Relaxed structures: C2/m NbAs2(10-1) on Fd-3m C(111)

2 cells of NbAs2(10-1) on 11 of C(111), with [010] along [2-31]; the film is strained by +4.6% and −3.3% in the plane and −0.2% along its normal. The learned potential PET-MAD placed the film on the substrate, for up to three pairs of terminations. DFT then relaxed up to 6 Å on each side of the interface, with the rest of the substrate held and the rest of the film rigid, and the same atoms of each slab alone.

The interface (32 As, 154 C, 11 H and 16 Nb atoms), relaxed in r2SCAN+rVV10:
213
Lattice="-1.2582 6.5379 0 -8.8076 -2.1793 0 0 0 43.2" pbc="T T F"
H -7.548 -1.453 7.059
H -8.806 0.726 7.059
H -6.29 0.726 7.059
H -3.773 0.726 7.059
H -1.257 0.726 7.059
H -7.548 2.905 7.059
H -5.031 2.905 7.059
H -2.515 2.905 7.059
H -6.29 5.085 7.059
H -3.773 5.085 7.059
H -1.257 5.085 7.059
C -7.549 -1.453 8.159
C -8.807 0.726 8.159
C -6.291 0.726 8.159
C -3.774 0.726 8.159
C -1.258 0.726 8.159
C -7.549 2.905 8.159
C -5.032 2.905 8.159
C -2.516 2.905 8.159
C -6.291 5.085 8.159
C -3.774 5.085 8.159
C -1.258 5.085 8.159
C -8.807 -0.727 8.643
C -6.29 -0.727 8.643
C -3.774 -0.727 8.643
C -7.549 1.452 8.643
C -5.032 1.452 8.643
C -2.516 1.452 8.643
C -8.807 3.631 8.643
C -6.29 3.631 8.643
C -3.774 3.631 8.643
C -1.258 3.631 8.643
C -2.516 5.811 8.643
C -8.807 -0.727 10.185
C -6.291 -0.727 10.185
C -3.775 -0.727 10.185
C -7.549 1.452 10.185
C -5.033 1.452 10.185
C -2.516 1.452 10.185
C -8.807 3.632 10.185
C -6.291 3.632 10.185
C -3.775 3.632 10.185
C -1.258 3.632 10.185
C -2.516 5.811 10.185
C -7.549 -0.001 10.697
C -5.033 -0.001 10.697
C -2.516 -0.001 10.697
C 0 0 10.697
C -8.807 2.179 10.697
C -6.291 2.179 10.697
C -3.774 2.179 10.697
C -1.258 2.179 10.697
C -7.549 4.358 10.697
C -5.033 4.358 10.697
C -2.516 4.358 10.697
C -7.549 0 12.235
C -5.033 0 12.235
C -2.517 0 12.235
C 0 0 12.235
C -8.808 2.179 12.235
C -6.291 2.179 12.235
C -3.775 2.179 12.235
C -1.258 2.179 12.235
C -7.549 4.359 12.235
C -5.033 4.359 12.235
C -2.517 4.359 12.235
C -7.549 -1.453 12.749
C -8.808 0.726 12.749
C -6.291 0.726 12.749
C -3.775 0.726 12.749
C -1.258 0.726 12.749
C -7.549 2.906 12.749
C -5.033 2.906 12.749
C -2.517 2.906 12.749
C -6.291 5.085 12.749
C -3.775 5.085 12.749
C -1.258 5.085 12.749
C -7.549 -1.453 14.29
C -8.808 0.726 14.29
C -6.291 0.726 14.29
C -3.775 0.726 14.29
C -1.258 0.726 14.29
C -7.549 2.906 14.29
C -5.033 2.906 14.29
C -2.517 2.906 14.29
C -6.291 5.085 14.29
C -3.775 5.085 14.29
C -1.258 5.085 14.29
C -8.808 -0.726 14.804
C -6.291 -0.726 14.804
C -3.775 -0.726 14.804
C -7.549 1.453 14.804
C -5.033 1.453 14.804
C -2.517 1.453 14.804
C -8.808 3.632 14.804
C -6.291 3.632 14.804
C -3.775 3.632 14.804
C -1.258 3.632 14.804
C -2.517 5.812 14.804
C -8.808 -0.726 16.345
C -6.291 -0.726 16.345
C -3.775 -0.726 16.345
C -7.549 1.453 16.345
C -5.033 1.453 16.345
C -2.517 1.453 16.345
C -8.808 3.632 16.345
C -6.291 3.632 16.345
C -3.775 3.632 16.345
C -1.258 3.632 16.345
C -2.517 5.812 16.345
C -7.549 0 16.858
C -5.033 0 16.858
C -2.517 0 16.858
C 0 0 16.858
C -8.808 2.179 16.858
C -6.291 2.179 16.858
C -3.775 2.179 16.858
C -1.258 2.179 16.858
C -7.549 4.359 16.858
C -5.033 4.359 16.858
C -2.517 4.359 16.858
C -7.549 -0.001 18.378
C -5.031 0.005 18.427
C -2.522 -0.001 18.422
C -8.799 2.177 18.388
C -6.29 2.181 18.416
C -3.778 2.186 18.433
C -1.256 2.176 18.393
C -10.063 4.354 18.375
C -7.544 4.359 18.396
C -5.033 4.356 18.434
C -2.516 4.358 18.404
C -7.548 -1.454 18.853
C -8.803 0.717 18.884
C -6.301 0.73 18.915
C -3.777 0.738 18.94
C -1.253 0.717 18.896
C -7.544 2.911 18.918
C -2.51 2.913 18.913
C -6.292 5.09 18.927
C -3.779 5.08 18.917
C -1.246 5.082 18.88
C -5.04 2.901 18.957
C -7.548 -1.452 20.379
C -8.798 0.716 20.427
C -1.233 0.707 20.441
C -1.231 5.087 20.415
C -6.334 0.724 20.472
C -7.561 2.922 20.491
C -2.494 2.928 20.487
C -3.771 0.724 20.619
C -5.034 2.9 20.614
C -6.298 5.106 20.552
C -3.78 5.06 20.558
C -8.777 -0.745 20.888
C -6.35 -0.728 20.939
C -3.764 -0.726 20.925
C -1.195 3.646 20.91
C -8.817 3.677 20.91
C -2.493 5.778 20.905
C -5.1 1.418 21.04
C -7.6 1.468 20.964
C -2.457 1.478 20.951
C -3.743 3.61 21.009
C -6.308 3.65 21.026
As -1.71 1.902 22.758
As -2.055 5.441 22.808
Nb -7.683 -1.36 22.857
As -6.042 0.928 22.987
As -6.809 3.783 23.014
Nb -8.732 1.737 23.171
Nb -2.89 3.46 24.348
Nb -2.235 0.133 24.458
As -5.198 4.577 24.694
As -4.521 1.371 24.793
As -0.757 2.275 25.366
As -1.574 5.369 25.583
As -6.928 -1.03 26.014
As -7.596 2.241 26.042
As -3.805 3.156 26.819
As -3.192 -0.127 26.879
Nb -5.502 1.046 27.274
Nb -6.12 4.31 27.262
Nb -8.473 0.331 27.832
Nb -9.102 3.6 27.832
As -1.35 0.428 28.361
As -1.979 3.697 28.361
As -6.408 -0.876 29.01
As -7.037 2.393 29.01
As -4.253 1.37 29.727
As -4.882 4.639 29.727
As -0.506 2.259 30.374
As -1.135 5.528 30.374
Nb -2.189 0.164 30.901
Nb -2.818 3.433 30.901
Nb -5.21 -0.57 31.479
Nb -5.839 2.699 31.479
As -7.519 0.608 31.967
As -8.148 3.877 31.967
As -3.78 1.486 32.618
As -4.409 4.755 32.618
As -0.966 0.51 33.265
As -1.595 3.779 33.265
As -6.015 -0.779 34.121
As -6.644 2.49 34.121
Nb -8.388 0.376 34.467
Nb -9.017 3.645 34.467
Nb -2.564 1.846 34.966
Nb -3.193 5.115 34.966
As -4.145 -0.203 35.619
As -4.774 3.066 35.619
As -0.498 0.63 36.129
As -1.127 3.899 36.129

The strained slab of C2/m NbAs2(10-1) alone (32 As and 16 Nb atoms), relaxed in r2SCAN+rVV10:
48
Lattice="-1.2582 6.5379 0 -8.8076 -2.1793 0 0 0 26.88" pbc="T T F"
As -1.199 2.192 6.642
As -1.829 5.461 6.642
As -6.344 0.844 7.223
As -6.973 4.113 7.223
Nb -7.892 -1.198 7.785
Nb -8.521 2.071 7.785
Nb -2.06 0.281 8.338
Nb -2.689 3.55 8.338
As -4.435 1.428 8.696
As -5.064 4.697 8.696
As -0.641 2.325 9.507
As -1.271 5.594 9.507
As -6.696 -0.87 10.181
As -7.325 2.399 10.181
As -2.915 0.031 10.848
As -3.544 3.3 10.848
Nb -5.221 1.202 11.312
Nb -5.85 4.471 11.312
Nb -8.233 0.481 11.905
Nb -8.862 3.75 11.905
As -1.109 0.578 12.433
As -1.739 3.847 12.433
As -6.167 -0.725 13.082
As -6.796 2.544 13.082
As -4.013 1.52 13.799
As -4.642 4.789 13.799
As -9.073 0.23 14.447
As -9.702 3.499 14.447
Nb -1.948 0.315 14.974
Nb -2.578 3.584 14.974
Nb -4.97 -0.42 15.552
Nb -5.599 2.849 15.552
As -7.279 0.758 16.04
As -7.908 4.027 16.04
As -3.54 1.636 16.691
As -4.169 4.905 16.691
As -0.725 0.66 17.338
As -1.354 3.929 17.338
As -5.775 -0.629 18.194
As -6.404 2.64 18.194
Nb -8.147 0.527 18.54
Nb -8.777 3.795 18.54
Nb -2.323 1.996 19.039
Nb -2.952 5.265 19.039
As -3.905 -0.052 19.692
As -4.534 3.216 19.692
As -0.258 0.78 20.202
As -0.887 4.049 20.202
